Relaxed point defects in MoWC2 (P-6m2)

Each is one defect in a periodic cell, named by the atoms that it adds and removes. Nearby atoms may have rearranged, and its site needn't be the most stable one. Unless it was free, the lattice is the bulk crystal's, which may come from another functional.

O in place of one C atom (C31Mo16OW16), relaxed in r2SCAN:
64
Lattice="1.4561 7.5661 -5.6528 1.4561 7.5661 5.6528 7.2805 -2.522 5.6528" pbc="T T T"
C 2.903 6.732 -4.239
W 1.456 7.544 -2.803
C 1.466 4.199 -1.408
C 2.907 6.721 -1.419
C 5.819 6.736 -1.409
C 4.369 9.257 -1.42
C 2.921 11.766 -1.42
Mo 1.47 2.53 -0.02
Mo 4.369 2.525 0
Mo 2.915 5.043 0
Mo 5.83 5.047 -0.001
Mo 1.455 7.563 0.001
Mo 4.366 7.569 0
Mo 2.912 10.088 0.002
C 2.904 1.687 1.414
C 5.825 1.684 1.413
C 1.457 4.193 1.414
C 4.374 4.207 1.413
C 7.289 4.207 1.414
C 2.915 6.725 1.413
C 5.831 6.731 1.414
O 8.735 6.724 1.443
C 4.367 9.248 1.414
C 7.281 9.236 1.414
C 2.912 11.768 1.414
C 5.825 11.77 1.413
W 2.907 0.004 2.824
W 1.473 2.532 2.849
W 4.369 2.525 2.825
W 7.282 2.518 2.825
W 2.915 5.044 2.825
W 5.828 5.046 2.825
W 1.455 7.564 2.823
W 4.365 7.569 2.825
W 7.261 7.577 2.85
W 2.912 10.088 2.823
W 5.825 10.09 2.826
W 4.371 12.61 2.826
C 7.278 -0.842 4.247
C 5.816 1.678 4.244
C 4.372 4.206 4.24
C 7.286 4.194 4.234
C 2.905 6.72 4.244
C 5.819 6.735 4.234
C 8.735 6.724 4.225
C 7.273 9.245 4.234
C 4.37 9.259 4.245
C 5.829 11.772 4.238
C 8.743 11.76 4.244
Mo 5.809 0.008 5.632
Mo 1.455 7.548 5.632
Mo 4.37 2.523 5.653
Mo 7.282 2.514 5.652
Mo 2.914 5.045 5.653
Mo 5.826 5.045 5.654
Mo 4.362 7.571 5.652
Mo 7.278 7.567 5.654
Mo 8.738 10.085 5.653
C 7.28 4.199 7.066
C 5.82 6.727 7.066
C 8.735 6.725 7.065
W 7.282 2.516 8.477
W 5.826 5.045 8.477
W 7.278 7.567 8.476
